Relaxed structures: Fd-3m Mg2GeO4(110) on I-43m Li3NbO4(110)

2 cells of Mg2GeO4(110) on 2 of Li3NbO4(110), with [001] along [001]; the film is strained by +1.7% and +1.7% in the plane and −0.9% along its normal. The learned potential PET-MAD placed the film on the substrate, for up to three pairs of terminations. DFT then relaxed up to 6 Å on each side of the interface, with the rest of the substrate held and the rest of the film rigid, and the same atoms of each slab alone.

The interface (28 Ge, 72 Li, 56 Mg, 24 Nb and 208 O atoms), relaxed in r2SCAN+rVV10:
388
Lattice="4.8263 6.8254 0 -9.6526 6.8254 0 0 0 53.76" pbc="T T F"
O -1.808 4.888 7.234
O -4.023 6.815 7.187
O 3.216 6.815 7.187
O -4.221 11.713 7.234
Li -0.569 1.458 7.334
Li -2.982 8.284 7.334
Li -2.768 3.32 7.448
Li -5.181 10.146 7.448
Nb -3.029 5.742 8.281
Nb -5.442 12.568 8.281
O -1.674 2.392 8.584
O -4.08 4.171 8.571
Li -0.544 4.406 8.607
Li -5.261 7.381 8.582
Li 1.978 7.381 8.582
O -4.087 9.217 8.584
O -6.493 10.997 8.571
Li -2.957 11.232 8.607
O -6.612 5.96 8.741
O 0.627 5.96 8.741
O -9.044 7.637 8.687
O -1.804 7.637 8.687
Li -7.675 9.55 8.909
Li -0.435 9.55 8.909
O 0.575 3.329 10.032
Li -5.417 4.974 10.011
Li 1.823 4.974 10.011
Nb -7.58 6.806 10.031
O -4.027 6.784 10.038
Nb -0.34 6.806 10.031
O 3.213 6.784 10.038
O -1.839 10.154 10.032
Nb -0.649 1.885 10.095
Li -3.123 3.282 10.117
O -1.812 5.27 10.053
O -6.655 8.459 10.056
O 0.585 8.459 10.056
Nb -3.062 8.711 10.095
Li -5.536 10.108 10.117
O -4.225 12.095 10.053
O 0.531 0.796 11.413
O -1.882 7.622 11.413
O -1.764 2.506 11.463
O -4.162 4.331 11.511
O -6.712 6.028 11.517
O 0.527 6.028 11.517
O -4.177 9.332 11.463
Li -7.74 9.507 11.519
Li -0.501 9.507 11.519
O -6.575 11.157 11.511
Li -0.5 4.287 11.672
Nb -3.096 5.862 11.711
Nb 4.143 5.862 11.711
Li -5.505 7.734 11.687
Li 1.735 7.734 11.687
Li -2.913 11.112 11.672
Li -2.925 3.306 12.917
Li -5.561 5.17 12.917
O -1.847 5.163 12.93
Li 1.679 5.17 12.917
O -4.17 6.805 12.93
O 3.07 6.805 12.93
Li -5.338 10.132 12.917
O -4.26 11.988 12.93
Li -0.734 1.757 13.093
O 0.657 3.392 13.081
Li -7.751 6.719 13.093
Li -0.512 6.719 13.093
O -6.673 8.575 13.081
Li -3.147 8.583 13.093
O 0.566 8.575 13.081
O -1.756 10.218 13.081
Nb 1.733 2.45 14.294
Li -0.655 4.345 14.347
Li -5.338 7.656 14.347
Li 1.902 7.656 14.347
Nb -0.68 9.276 14.294
Li -3.069 11.17 14.347
O 0.657 0.929 14.503
O -1.88 2.591 14.538
O -6.583 5.917 14.538
O 0.657 5.917 14.538
Li -2.925 6.102 14.531
Li 4.315 6.102 14.531
O -1.757 7.754 14.503
O -4.293 9.417 14.538
O -4.276 4.191 14.613
O 2.963 4.191 14.613
Li -0.655 1.549 15.961
Nb -2.785 3.413 15.961
O 0.762 3.413 15.961
O -1.88 5.055 15.961
Nb -5.507 5.338 15.961
Nb 1.733 5.337 15.961
Li -7.974 6.724 15.961
O -4.26 6.738 15.961
Li -0.734 6.724 15.961
O 2.979 6.738 15.961
Li -3.069 8.374 15.961
O -6.689 8.682 15.961
O 0.55 8.682 15.961
Nb -5.198 10.238 15.961
O -1.651 10.238 15.961
O -4.293 11.881 15.961
O -4.276 4.191 17.309
O 2.963 4.191 17.309
O 0.657 0.929 17.418
O -1.88 2.591 17.383
O -6.583 5.917 17.383
O 0.657 5.917 17.383
Li -2.925 6.102 17.39
Li 4.315 6.102 17.39
O -1.757 7.754 17.418
O -4.293 9.417 17.383
Nb 1.733 2.45 17.628
Li -0.655 4.345 17.575
Li -5.338 7.656 17.575
Li 1.902 7.656 17.575
Nb -0.68 9.276 17.628
Li -3.069 11.17 17.575
Li -0.734 1.757 18.828
O 0.657 3.392 18.841
Li -7.751 6.719 18.828
Li -0.512 6.719 18.828
O -6.673 8.575 18.841
Li -3.147 8.583 18.828
O 0.566 8.575 18.841
O -1.756 10.218 18.841
Li -2.925 3.306 19.004
Li -5.561 5.17 19.004
O -1.847 5.163 18.992
Li 1.679 5.17 19.004
O -4.17 6.805 18.992
O 3.07 6.805 18.992
Li -5.338 10.132 19.004
O -4.26 11.988 18.992
Nb -3.105 5.844 20.239
Nb 4.148 5.865 20.191
Li -5.445 7.723 20.245
Li 1.726 7.779 20.223
Li -2.897 11.083 20.216
Li -0.542 4.284 20.259
Li 1.87 2.696 20.405
O -4.169 4.336 20.448
O 3.067 4.347 20.418
O 0.525 6.009 20.412
O -4.196 9.331 20.404
O -1.704 2.475 20.452
O -6.732 6.043 20.458
O -1.859 7.641 20.454
Li -0.453 9.551 20.471
O -9.099 7.604 20.569
Nb -3.001 8.733 21.735
Li 1.683 5.002 21.802
O 0.632 8.463 21.791
Li -5.516 10.068 21.762
O -1.896 10.231 21.764
O -4.289 12.093 21.846
Nb -0.717 1.946 21.937
O 0.556 3.344 21.946
O -1.831 5.31 21.889
O -4.046 6.846 21.853
O 3.191 6.786 21.906
Nb -7.633 6.856 21.866
Nb -0.336 6.881 21.876
O -6.685 8.473 21.908
Li -3.291 3.314 22.139
Li -5.429 4.888 22.076
Li -3.122 11.103 23.023
Li 1.911 2.714 23.081
O -1.818 7.669 23.146
O 0.635 6.03 23.173
Li 1.866 7.604 23.206
O -4.067 9.302 23.233
O 0.551 0.784 23.289
O -1.819 2.482 23.312
Li -0.522 4.48 23.329
O -6.762 6.013 23.335
Li -5.182 7.509 23.288
O -6.533 10.969 23.35
O -4.133 4.485 23.463
Nb 4.054 5.753 23.502
Nb -2.94 5.901 23.701
Li -5.14 10.152 24.401
Li -2.813 8.521 24.486
O -4.24 11.743 24.52
O 3.009 6.727 24.671
O -1.66 5.131 24.751
O -3.89 7.064 24.808
Li -0.003 1.057 25.193
Li -2.163 3.378 25.198
Li -4.825 4.099 25.171
Mg -7.475 5.865 25.192
O 0.974 9.5 26.017
Mg 2.191 7.702 26.099
O -1.142 2.057 26.207
O -6.03 5.119 26.214
O -8.65 6.83 26.382
O 3.343 5.869 27.593
Ge -5.504 6 27.603
O 0.931 7.437 27.615
O -6.015 7.711 27.601
O -1.462 9.092 27.557
Ge 0.299 9.181 27.583
O -4.028 10.975 27.607
Ge -4.504 12.702 27.638
Ge -0.627 2.678 27.72
O 1.136 2.753 27.665
O -1.246 4.316 27.739
O -3.751 6.011 27.694
Mg -2.637 7.56 27.904
Mg 2.276 4.265 27.998
Mg -0.201 5.883 27.967
Mg -5.004 9.322 27.995
Mg -7.474 8.351 28.87
Mg -2.535 10.278 28.872
O -3.862 3.276 28.982
Mg -2.664 4.965 28.961
O -6.199 5.096 29.04
O -1.358 1.679 29.056
O -8.675 6.731 29.105
Mg 2.274 6.821 29.059
O 1.053 5.116 29.229
O -1.406 6.756 29.187
O -3.747 8.505 29.191
O -6.226 10.162 29.213
Mg -0.17 0.803 30.537
Mg -2.595 2.503 30.522
O 1.005 2.502 30.527
Mg -5.024 4.213 30.506
O -1.396 4.187 30.544
Mg -7.416 5.914 30.513
O -3.813 5.901 30.537
O 3.455 5.918 30.537
O -6.203 7.609 30.512
O 1.021 7.648 30.528
O -1.372 9.34 30.512
O -3.792 11.046 30.524
Ge 0.392 4.169 30.6
Ge -4.421 7.582 30.58
Ge -0.772 7.666 30.585
Ge -5.567 11.07 30.602
O -1.394 1.637 31.978
O -3.793 3.37 31.978
O -6.22 5.05 31.978
Mg -2.594 5.062 31.98
O 1.032 5.077 31.982
O -8.62 6.782 31.978
O -1.394 6.756 31.982
Mg 2.233 6.769 31.98
Mg -7.42 8.475 31.98
O -3.794 8.489 31.982
O -6.221 10.169 31.982
Mg -2.593 10.182 31.98
Ge -0.786 2.506 33.421
O 1.001 2.521 33.42
O -1.367 4.203 33.42
Mg 2.232 4.21 33.42
Ge -5.613 5.919 33.421
O -3.825 5.933 33.42
Mg -0.181 5.916 33.42
O 3.466 5.9 33.42
O -6.193 7.616 33.42
Mg -2.594 7.623 33.42
O 1.005 7.628 33.42
Mg -5.008 9.329 33.42
O -1.361 9.312 33.42
Ge 0.426 9.325 33.42
O -3.821 11.04 33.42
Ge -4.4 12.738 33.42
O -1.394 1.637 34.863
O -3.794 3.37 34.863
O -6.221 5.05 34.863
Mg -2.593 5.063 34.861
O 1.033 5.076 34.859
O -8.62 6.783 34.863
O -1.394 6.756 34.859
Mg 2.232 6.768 34.861
Mg -7.42 8.476 34.861
O -3.793 8.489 34.859
O -6.22 10.169 34.859
Mg -2.594 10.181 34.861
Mg -0.181 0.797 36.301
Mg -2.594 2.504 36.301
O 1.005 2.509 36.301
Mg -5.007 4.21 36.301
O -1.361 4.193 36.301
Ge 0.426 4.206 36.301
Mg -7.421 5.917 36.301
O -3.821 5.921 36.301
O 3.46 5.91 36.301
O -6.187 7.606 36.301
Ge -4.4 7.619 36.301
Ge -0.787 7.625 36.302
O 1.001 7.64 36.301
O -1.367 9.322 36.301
Ge -5.613 11.038 36.302
O -3.825 11.052 36.301
O -1.394 1.637 37.739
O -3.793 3.37 37.739
O -6.22 5.05 37.739
Mg -2.594 5.062 37.741
O 1.032 5.077 37.744
O -8.62 6.782 37.739
O -1.394 6.756 37.743
Mg 2.233 6.769 37.742
Mg -7.42 8.475 37.741
O -3.794 8.489 37.744
O -6.221 10.169 37.743
Mg -2.593 10.182 37.742
Ge -0.786 2.506 39.182
O 1.001 2.521 39.182
O -1.367 4.203 39.182
Mg 2.232 4.21 39.182
Ge -5.613 5.919 39.182
O -3.825 5.933 39.182
Mg -0.181 5.916 39.182
O 3.466 5.9 39.182
O -6.193 7.616 39.182
Mg -2.594 7.623 39.182
O 1.005 7.628 39.182
Mg -5.008 9.329 39.182
O -1.361 9.312 39.182
Ge 0.426 9.325 39.182
O -3.821 11.04 39.182
Ge -4.4 12.738 39.182
O -1.394 1.637 40.624
O -3.794 3.37 40.624
O -6.221 5.05 40.624
Mg -2.593 5.063 40.623
O 1.033 5.076 40.62
O -8.62 6.783 40.624
O -1.394 6.756 40.62
Mg 2.232 6.768 40.622
Mg -7.42 8.476 40.623
O -3.793 8.489 40.62
O -6.22 10.169 40.62
Mg -2.594 10.181 40.622
Ge 0.385 4.16 42.004
Ge -4.441 7.572 42.004
Ge -0.759 7.67 42.004
Ge -5.585 11.083 42.004
Mg -0.182 0.797 42.096
Mg -2.585 2.505 42.097
O 1.011 2.486 42.073
Mg -5.008 4.21 42.096
O -1.394 4.192 42.063
Mg -7.411 5.918 42.097
O -3.815 5.899 42.073
O 3.462 5.934 42.076
O -6.22 7.604 42.063
O 1.023 7.646 42.069
O -1.365 9.347 42.076
O -3.803 11.059 42.069
O 1.058 5.115 43.357
O -1.429 6.782 43.392
O -3.768 8.527 43.357
O -6.256 10.195 43.392
O -1.359 1.682 43.532
O -6.185 5.095 43.532
O -3.823 3.261 43.628
O -8.649 6.674 43.628
Mg 2.297 6.833 43.614
Mg -2.529 10.246 43.614
Mg -2.728 4.986 43.724
Mg -7.554 8.399 43.724
Mg 2.183 4.206 44.622
Mg -0.195 5.919 44.568
Mg -2.643 7.619 44.622
Mg -5.021 9.331 44.568
O -1.262 4.391 44.91
O -6.088 7.804 44.91
Ge -0.773 2.699 44.969
O 1.002 2.73 44.956
Ge -5.599 6.112 44.969
O -3.825 6.142 44.956
O 0.924 7.434 45.001
O -3.902 10.846 45.001
O 3.337 5.736 45.062
O -1.489 9.149 45.062
Ge 0.439 9.128 45.064
Ge -4.388 12.541 45.064
O -1.546 2.022 46.322
O -6.373 5.434 46.322
Mg 3.547 7.058 46.568
O 0.508 9.874 46.593
Mg -1.279 10.47 46.568
O -4.319 13.287 46.593

The strained slab of Fd-3m Mg2GeO4(110) alone (28 Ge, 56 Mg and 112 O atoms), relaxed in r2SCAN+rVV10:
196
Lattice="4.8263 6.8254 0 -9.6526 6.8254 0 0 0 33.6" pbc="T T F"
Mg 2.057 8.1 6.528
O 0.899 9.597 6.503
Mg -2.768 11.511 6.53
O -3.926 13.008 6.503
O -0.992 1.641 6.772
O -5.817 5.054 6.771
Ge 0.227 9.29 8.038
Ge -4.599 12.702 8.038
Ge -0.61 2.584 8.135
O -1.176 4.268 8.144
O 3.294 5.759 8.102
Ge -5.436 5.997 8.135
O 0.887 7.472 8.05
O -6.002 7.681 8.144
O -1.533 9.172 8.101
O -3.939 10.884 8.052
O 1.151 2.684 8.191
O -3.675 6.097 8.191
Mg 2.237 4.2 8.532
Mg -0.173 5.875 8.481
Mg -2.589 7.613 8.532
Mg -4.999 9.287 8.482
Mg -2.626 4.919 9.387
Mg -7.452 8.332 9.387
O -3.883 3.309 9.475
O -8.71 6.722 9.475
Mg 2.269 6.85 9.495
Mg -2.557 10.262 9.496
O -1.37 1.688 9.568
O -6.196 5.1 9.568
O 1.059 5.111 9.746
O -1.365 6.739 9.713
O -3.767 8.524 9.746
O -6.192 10.152 9.713
Mg -0.185 0.809 11.012
Mg -2.595 2.506 11.009
O 1.012 2.494 11.037
Mg -5.012 4.222 11.012
O -1.399 4.191 11.028
Mg -7.421 5.918 11.009
O -3.815 5.907 11.037
O 3.459 5.922 11.032
O -6.225 7.604 11.028
O 1.034 7.652 11.026
O -1.367 9.335 11.032
O -3.792 11.065 11.026
Ge 0.387 4.16 11.103
Ge -4.439 7.573 11.103
Ge -0.748 7.665 11.104
Ge -5.575 11.078 11.104
O -1.396 1.64 12.481
O -3.795 3.372 12.481
O -6.222 5.053 12.481
Mg -2.596 5.064 12.483
O 1.03 5.079 12.485
O -8.621 6.785 12.481
O -1.396 6.759 12.485
Mg 2.231 6.772 12.483
Mg -7.422 8.477 12.483
O -3.796 8.492 12.485
O -6.222 10.171 12.485
Mg -2.595 10.185 12.483
Ge -0.788 2.509 13.924
O 0.999 2.523 13.923
O -1.369 4.206 13.923
Mg 2.23 4.213 13.924
Ge -5.615 5.922 13.924
O -3.827 5.936 13.923
Mg -0.183 5.918 13.924
O 3.464 5.902 13.923
O -6.195 7.619 13.923
Mg -2.596 7.626 13.924
O 1.004 7.63 13.924
Mg -5.009 9.331 13.924
O -1.363 9.315 13.923
Ge 0.425 9.328 13.923
O -3.823 11.043 13.924
Ge -4.402 12.74 13.923
O -1.396 1.64 15.366
O -3.796 3.373 15.366
O -6.223 5.052 15.366
Mg -2.595 5.066 15.364
O 1.031 5.079 15.362
O -8.622 6.785 15.366
O -1.396 6.759 15.362
Mg 2.23 6.771 15.364
Mg -7.422 8.478 15.364
O -3.795 8.491 15.362
O -6.222 10.172 15.362
Mg -2.596 10.184 15.364
Mg -0.183 0.799 16.804
Mg -2.596 2.506 16.804
O 1.004 2.511 16.804
Mg -5.009 4.212 16.804
O -1.363 4.196 16.804
Ge 0.425 4.209 16.804
Mg -7.423 5.919 16.804
O -3.823 5.924 16.804
O 3.458 5.912 16.804
O -6.189 7.608 16.804
Ge -4.402 7.621 16.804
Ge -0.788 7.628 16.805
O 0.999 7.642 16.804
O -1.369 9.325 16.804
Ge -5.615 11.041 16.805
O -3.827 11.055 16.804
O -1.396 1.64 18.243
O -3.795 3.372 18.243
O -6.222 5.053 18.243
Mg -2.596 5.064 18.244
O 1.03 5.079 18.247
O -8.621 6.785 18.243
O -1.396 6.759 18.247
Mg 2.231 6.772 18.245
Mg -7.422 8.477 18.244
O -3.796 8.492 18.247
O -6.222 10.171 18.247
Mg -2.595 10.185 18.245
Ge -0.788 2.509 19.686
O 0.999 2.523 19.685
O -1.369 4.206 19.685
Mg 2.23 4.213 19.685
Ge -5.615 5.922 19.686
O -3.827 5.936 19.685
Mg -0.183 5.918 19.685
O 3.464 5.902 19.685
O -6.195 7.619 19.685
Mg -2.596 7.626 19.685
O 1.004 7.63 19.685
Mg -5.009 9.331 19.685
O -1.363 9.315 19.685
Ge 0.425 9.328 19.685
O -3.823 11.043 19.685
Ge -4.402 12.74 19.685
O -1.396 1.64 21.127
O -3.796 3.373 21.128
O -6.223 5.052 21.127
Mg -2.595 5.066 21.126
O 1.031 5.079 21.123
O -8.622 6.785 21.128
O -1.396 6.759 21.123
Mg 2.23 6.771 21.125
Mg -7.422 8.478 21.126
O -3.795 8.491 21.123
O -6.222 10.172 21.123
Mg -2.596 10.184 21.125
Ge 0.383 4.162 22.507
Ge -4.443 7.575 22.507
Ge -0.761 7.673 22.507
Ge -5.587 11.085 22.507
Mg -0.184 0.8 22.599
Mg -2.587 2.507 22.6
O 1.01 2.489 22.576
Mg -5.01 4.213 22.599
O -1.396 4.194 22.566
Mg -7.413 5.92 22.6
O -3.817 5.901 22.576
O 3.46 5.937 22.579
O -6.222 7.607 22.566
O 1.021 7.649 22.572
O -1.367 9.35 22.579
O -3.805 11.062 22.572
O 1.056 5.117 23.86
O -1.431 6.785 23.895
O -3.77 8.53 23.86
O -6.258 10.197 23.895
O -1.361 1.685 24.035
O -6.187 5.097 24.035
O -3.825 3.263 24.131
O -8.651 6.676 24.131
Mg 2.295 6.835 24.117
Mg -2.531 10.248 24.117
Mg -2.73 4.989 24.227
Mg -7.556 8.401 24.227
Mg 2.182 4.208 25.125
Mg -0.197 5.921 25.071
Mg -2.645 7.621 25.125
Mg -5.023 9.334 25.071
O -1.264 4.394 25.413
O -6.09 7.807 25.413
Ge -0.775 2.702 25.472
O 1 2.732 25.459
Ge -5.601 6.114 25.472
O -3.827 6.145 25.459
O 0.922 7.436 25.504
O -3.904 10.849 25.504
O 3.335 5.738 25.565
Ge 0.437 9.13 25.567
O -1.491 9.151 25.565
Ge -4.389 12.543 25.567
O -1.548 2.024 26.825
O -6.374 5.437 26.825
Mg 3.545 7.06 27.071
O 0.506 9.877 27.096
Mg -1.281 10.473 27.071
O -4.321 13.29 27.096

The interface (28 Ge, 72 Li, 56 Mg, 24 Nb and 208 O atoms), relaxed in r2SCAN+rVV10:
388
Lattice="4.8263 6.8254 0 -9.6526 6.8254 0 0 0 53.76" pbc="T T F"
O -1.834 5.027 7.067
O -4.298 6.767 7.07
O 2.942 6.767 7.07
O -4.248 11.852 7.067
Li -2.736 3.428 7.28
Li -5.501 5.383 7.286
Li 1.738 5.383 7.286
Li -5.149 10.254 7.28
Nb -3.019 5.96 8.086
Nb -5.432 12.786 8.086
O -4.184 4.314 8.304
O -6.598 11.14 8.304
Li -0.711 4.368 8.544
Li -5.293 7.61 8.546
Li 1.947 7.61 8.546
Li -3.124 11.193 8.544
O -1.822 2.509 8.575
O -6.675 5.939 8.577
O 0.564 5.939 8.577
O -9.096 7.607 8.598
O -1.857 7.607 8.598
O -4.235 9.335 8.575
Li -7.689 9.596 8.738
Li -0.45 9.596 8.738
Nb -0.687 1.913 9.922
O 0.563 3.337 9.88
Li -3.118 3.368 9.926
Li -5.438 5.006 9.928
Li 1.801 5.006 9.928
O -1.857 5.27 9.911
Nb -7.617 6.813 9.921
O -4.063 6.83 9.911
Nb -0.377 6.813 9.921
O 3.177 6.83 9.911
O -6.689 8.466 9.881
O 0.55 8.466 9.881
Nb -3.1 8.739 9.922
Li -5.531 10.193 9.926
O -1.85 10.163 9.88
O -4.27 12.095 9.911
O -9.1 7.604 11.278
O -1.86 7.604 11.278
O -1.738 2.503 11.364
Li 1.899 2.685 11.37
O -4.17 4.341 11.352
O 3.07 4.341 11.352
O -6.712 6.02 11.365
O 0.528 6.02 11.365
O -4.151 9.328 11.364
Li -0.514 9.51 11.37
Li -0.517 4.251 11.553
Nb -3.09 5.869 11.571
Nb 4.149 5.868 11.571
Li -5.475 7.756 11.552
Li 1.764 7.756 11.552
Li -2.93 11.076 11.553
Li -2.925 3.306 12.778
Li -5.561 5.17 12.778
O -1.847 5.163 12.791
Li 1.679 5.17 12.778
O -4.17 6.805 12.791
O 3.07 6.805 12.791
Li -5.338 10.132 12.778
O -4.26 11.988 12.791
O 0.657 3.392 12.942
O -6.673 8.575 12.942
O 0.566 8.575 12.942
O -1.756 10.218 12.942
Li -0.734 1.757 12.955
Li -7.751 6.719 12.955
Li -0.512 6.719 12.955
Li -3.147 8.583 12.955
Nb 1.733 2.45 14.155
Li -0.655 4.345 14.208
Li -5.338 7.656 14.208
Li 1.902 7.656 14.208
Nb -0.68 9.276 14.155
Li -3.069 11.17 14.208
O 0.657 0.929 14.364
O -1.88 2.591 14.399
O -6.583 5.917 14.399
O 0.657 5.917 14.399
Li -2.925 6.102 14.393
Li 4.315 6.102 14.393
O -1.757 7.754 14.364
O -4.293 9.417 14.399
O -4.276 4.191 14.474
O 2.963 4.191 14.474
Li -0.655 1.549 15.822
Nb -2.785 3.413 15.822
O 0.762 3.413 15.822
O -1.88 5.055 15.822
Nb -5.507 5.338 15.822
Nb 1.733 5.337 15.822
Li -7.974 6.724 15.822
O -4.26 6.738 15.822
Li -0.734 6.724 15.822
O 2.979 6.738 15.822
Li -3.069 8.374 15.822
O -6.689 8.682 15.822
O 0.55 8.682 15.822
Nb -5.198 10.238 15.822
O -1.651 10.238 15.822
O -4.293 11.881 15.822
O -1.88 2.591 17.244
O -4.276 4.191 17.17
O 2.963 4.191 17.17
O -6.583 5.917 17.244
O 0.657 5.917 17.244
O -4.293 9.417 17.244
O 0.657 0.929 17.28
Li -2.925 6.102 17.252
Li 4.315 6.102 17.252
O -1.757 7.754 17.28
Li -0.655 4.345 17.436
Li -5.338 7.656 17.436
Li 1.902 7.656 17.436
Li -3.069 11.17 17.436
Nb 1.733 2.45 17.489
Nb -0.68 9.276 17.489
Li -0.734 1.757 18.689
O 0.657 3.392 18.702
Li -7.751 6.719 18.689
Li -0.512 6.719 18.689
O -6.673 8.575 18.702
Li -3.147 8.583 18.689
O 0.566 8.575 18.702
O -1.756 10.218 18.702
Li -2.925 3.306 18.866
Li -5.561 5.17 18.866
O -1.847 5.163 18.853
Li 1.679 5.17 18.866
O -4.17 6.805 18.853
O 3.07 6.805 18.853
Li -5.338 10.132 18.866
O -4.26 11.988 18.853
Li -0.497 4.21 20.111
Nb -3.094 5.864 20.056
Li 1.817 7.74 20.128
Li -5.514 7.773 20.101
Li -2.968 11.101 20.122
Nb -5.503 12.691 20.073
O 0.555 0.807 20.329
O -1.731 2.518 20.279
Li 1.91 2.707 20.305
O -4.176 4.343 20.295
O 3.065 4.346 20.253
O -6.708 6.04 20.272
O -4.149 9.298 20.305
Li -0.534 9.518 20.279
O 0.516 5.996 20.376
O -1.864 7.568 20.422
Li -3.084 3.269 21.641
Li -5.561 5.02 21.63
Nb -0.66 1.906 21.734
Nb -7.636 6.85 21.727
O 3.151 6.862 21.689
O -4.245 12.101 21.677
O 0.552 3.374 21.788
Li 1.83 4.998 21.77
O -1.909 5.242 21.763
O -4.084 6.783 21.766
Nb -0.405 6.846 21.759
O -6.69 8.492 21.77
O 0.512 8.483 21.77
Nb -3.131 8.748 21.781
Li -5.556 10.202 21.796
O -1.861 10.151 21.787
O 0.569 0.815 22.97
O -1.835 2.525 23.045
O -6.66 5.955 23.033
Li -0.505 9.566 22.955
Li 1.988 2.835 23.066
Li -0.67 4.307 23.067
O 3.081 4.396 23.122
O -1.921 7.563 23.126
O -4.229 9.309 23.121
Li -3.171 11.18 23.143
Li 1.968 7.557 23.184
Li -5.396 7.699 23.151
O 0.384 6.094 23.295
O -4.227 4.264 23.368
Nb -3.135 5.841 23.404
Nb -5.476 12.719 23.487
Li -2.702 3.34 24.41
Li -5.646 5.338 24.392
O -1.86 5.018 24.514
O 3.079 6.876 24.55
O -4.155 12.014 24.511
O -4.361 6.712 24.568
Mg -0.483 6.291 25.192
Li -4.898 10.608 25.448
Li 2.451 5.475 25.656
Mg -3.641 7.784 25.994
O -6.526 10.73 26.224
O -1.743 7.322 26.294
O 0.939 6.135 26.425
O -3.703 9.6 26.363
O -3.892 6.65 27.716
O -6.393 8.315 27.744
Ge -6.974 10.016 27.697
O 0.902 3.095 27.789
O -1.587 4.912 27.809
Ge -2.056 6.596 27.845
Ge 1.587 6.923 27.804
O 3.357 6.923 27.782
O 1.102 8.636 27.772
Ge -3.148 10.347 27.799
O -1.367 10.429 27.768
O -3.711 12.015 27.812
Mg -0.274 1.599 28.09
Mg -7.497 6.776 28.128
Mg -2.644 3.345 28.199
Mg -5.055 5.109 28.165
Mg -5.174 12.623 29.039
Mg -0.119 4.251 29.066
Mg -5.037 7.745 29.112
Mg -0.311 9.28 29.069
O 0.971 5.964 29.223
O -1.45 7.589 29.194
O -3.804 9.37 29.198
O -6.321 10.954 29.153
O -1.401 2.514 29.374
O -3.879 4.214 29.37
O -6.247 5.98 29.376
O -8.735 7.572 29.362
O 0.981 3.364 30.683
Ge -6.913 5.031 30.743
Mg 2.175 5.05 30.656
O -1.445 5.091 30.68
O 3.357 6.746 30.681
O -3.836 6.789 30.657
Mg -0.224 6.769 30.684
Ge -8.068 8.511 30.728
O -6.279 8.496 30.676
Mg -2.652 8.493 30.676
O 0.969 8.469 30.669
Mg -5.075 10.188 30.654
O -1.456 10.183 30.667
O -3.864 11.863 30.682
Ge -2.071 1.595 30.751
Ge -3.218 5.116 30.765
O -1.44 2.519 32.132
O -3.866 4.199 32.132
Mg -0.239 4.212 32.13
O -6.266 5.931 32.132
O 0.961 5.905 32.128
O -8.693 7.611 32.132
Mg -5.065 7.624 32.13
O -1.439 7.637 32.128
O -3.866 9.318 32.128
Mg -0.24 9.33 32.13
O -6.265 11.05 32.128
Mg -5.066 12.742 32.13
Mg -0.24 1.653 33.571
O 0.994 3.342 33.57
Mg -2.653 3.358 33.571
Mg -5.066 5.065 33.571
O -1.467 5.07 33.57
Mg -7.48 6.771 33.571
O -3.833 6.755 33.57
Ge -2.046 6.768 33.57
Ge 1.568 6.774 33.571
O 3.355 6.788 33.57
O -6.293 8.483 33.57
O 0.988 8.471 33.57
Ge -6.872 10.18 33.57
Ge -3.258 10.187 33.571
O -1.471 10.201 33.57
O -3.839 11.884 33.57
O -1.439 2.518 35.009
O -3.866 4.199 35.009
Mg -0.24 4.211 35.011
O -6.265 5.931 35.009
O 0.96 5.905 35.013
O -8.692 7.612 35.009
Mg -5.066 7.623 35.011
O -1.44 7.638 35.013
O -3.866 9.318 35.013
Mg -0.239 9.331 35.011
O -6.266 11.05 35.013
Mg -5.065 12.743 35.011
Ge -2.046 1.648 36.451
O 0.988 3.352 36.451
Ge -6.872 5.061 36.451
Ge -3.258 5.068 36.452
O -1.471 5.082 36.451
Mg 2.173 5.064 36.451
O -3.839 6.765 36.451
Mg -0.24 6.772 36.451
O 3.36 6.776 36.451
Ge -8.085 8.48 36.452
O -6.297 8.495 36.451
Mg -2.653 8.477 36.451
O 0.994 8.461 36.451
Mg -5.066 10.184 36.451
O -1.466 10.189 36.451
O -3.833 11.874 36.451
O -1.44 2.519 37.894
O -3.866 4.199 37.894
Mg -0.239 4.212 37.892
O -6.266 5.931 37.894
O 0.961 5.905 37.89
O -8.693 7.611 37.894
Mg -5.065 7.624 37.892
O -1.439 7.637 37.89
O -3.866 9.318 37.89
Mg -0.24 9.33 37.892
O -6.265 11.05 37.89
Mg -5.066 12.742 37.892
Mg -0.24 1.653 39.332
O 0.994 3.342 39.332
Mg -2.653 3.358 39.332
Mg -5.066 5.065 39.332
O -1.467 5.07 39.332
Mg -7.48 6.771 39.332
O -3.833 6.755 39.332
Ge -2.046 6.768 39.332
Ge 1.568 6.774 39.333
O 3.355 6.788 39.332
O -6.293 8.483 39.332
O 0.988 8.471 39.332
Ge -6.872 10.18 39.332
Ge -3.258 10.187 39.333
O -1.471 10.201 39.332
O -3.839 11.884 39.332
O -1.439 2.518 40.77
O -3.866 4.199 40.77
Mg -0.24 4.211 40.772
O -6.265 5.931 40.77
O 0.96 5.905 40.774
O -8.692 7.612 40.77
Mg -5.066 7.623 40.772
O -1.44 7.638 40.775
O -3.866 9.318 40.774
Mg -0.239 9.331 40.773
O -6.266 11.05 40.775
Mg -5.065 12.743 40.773
Ge -2.087 1.602 42.154
O 0.99 3.377 42.226
Ge -6.913 5.015 42.154
Ge -3.231 5.112 42.154
O -1.449 5.089 42.219
Mg 2.173 5.065 42.246
O -3.837 6.789 42.226
Mg -0.231 6.772 42.247
O 3.366 6.754 42.223
Ge -8.057 8.525 42.154
O -6.275 8.501 42.219
Mg -2.654 8.478 42.246
O 0.961 8.459 42.213
Mg -5.057 10.185 42.247
O -1.46 10.166 42.223
O -3.866 11.872 42.213
O -1.414 2.557 43.507
O -3.901 4.224 43.542
O -6.24 5.97 43.507
O -8.728 7.637 43.542
O 0.996 5.95 43.682
O -3.831 9.363 43.682
Mg -0.175 4.275 43.764
O -1.469 7.529 43.778
Mg -5.001 7.688 43.764
O -6.295 10.941 43.778
Mg -0.374 9.254 43.874
Mg -5.2 12.666 43.874
Mg -2.667 3.361 44.718
Mg -7.493 6.774 44.718
Mg -0.288 1.648 44.772
Mg -5.115 5.061 44.772
Ge 1.581 6.967 45.119
O 3.356 6.997 45.106
O 1.093 8.659 45.06
Ge -3.245 10.38 45.119
O -1.47 10.41 45.106
O -3.733 12.072 45.06
O 0.865 3.178 45.212
O -1.548 4.876 45.151
O -3.961 6.591 45.212
Ge -2.033 6.57 45.214
O -6.374 8.289 45.151
Ge -6.859 9.983 45.214
O 0.808 6.289 46.472
O -4.018 9.702 46.472
Mg 1.075 4.5 46.718
O -1.964 7.317 46.743
Mg -3.751 7.912 46.718
O -6.791 10.729 46.743
